Relaxed point defects in ScPtSb (F-43m)

Each is one defect in a periodic cell, named by the atoms that it adds and removes. Nearby atoms may have rearranged, and its site needn't be the most stable one. Unless it was free, the lattice is the bulk crystal's, which may come from another functional.

One Pt vacancy (Pt19Sb20Sc20), relaxed in r2SCAN:
59
Lattice="-3.1759 6.3518 9.5277 9.5277 6.3518 3.1759 3.1759 6.3518 -9.5277" pbc="T T T"
Sc 3.251 6.427 -9.452
Sb 3.198 6.374 -6.373
Sb 6.33 9.506 -6.373
Pt 1.593 7.955 -4.765
Pt 11.118 11.12 -4.78
Sc 3.176 6.349 -3.177
Sb 6.352 6.355 -3.186
Sb 3.173 9.529 -3.181
Sc 6.351 9.529 -3.18
Sb 9.528 9.527 -3.181
Sc 9.532 12.703 -3.175
Pt 1.605 4.76 -1.585
Pt 4.762 7.942 -1.589
Pt 1.573 11.119 -1.584
Pt 7.94 11.116 -1.587
Sb 0.022 3.154 0.023
Sc -0.001 6.347 0.001
Sb 3.175 6.343 0.002
Sc 6.351 6.349 0.003
Sb 0.001 9.536 0.002
Sc 3.176 9.532 0
Sb 6.351 9.527 0.007
Sc 9.528 9.528 0.006
Sb 3.154 12.726 0.023
Sc 6.347 12.703 0.001
Sb 9.534 12.704 0.001
Sc 9.529 15.882 0.002
Sc 3.101 3.101 0.076
Pt 4.76 4.76 1.575
Pt 1.588 7.94 1.589
Pt 7.942 7.924 1.594
Pt 4.762 11.12 1.606
Pt 7.938 14.29 1.591
Sc 0.075 3.1 3.101
Sc 3.1 12.779 3.102
Sb 0.001 6.343 3.176
Sc 3.176 6.347 3.177
Sb 6.358 6.35 3.174
Sc 0 9.533 3.177
Sb 3.175 9.537 3.176
Sc 6.353 9.531 3.177
Sb 6.345 12.702 3.179
Sc 6.35 15.883 3.176
Pt 1.571 4.76 4.763
Pt -1.586 7.942 4.767
Pt 4.765 7.938 4.763
Pt 1.602 11.119 4.762
Pt 7.943 11.113 4.779
Pt 4.762 14.276 4.76
Sc -0.001 6.349 6.354
Sb 3.17 6.353 6.352
Sb 0.002 9.529 6.359
Sc 3.174 9.531 6.352
Sb 6.363 9.525 6.353
Sc 6.352 12.701 6.351
Pt 1.583 7.955 7.943
Pt 4.764 11.116 7.941
Sb 3.165 9.525 9.529
Sb 6.352 12.707 9.539
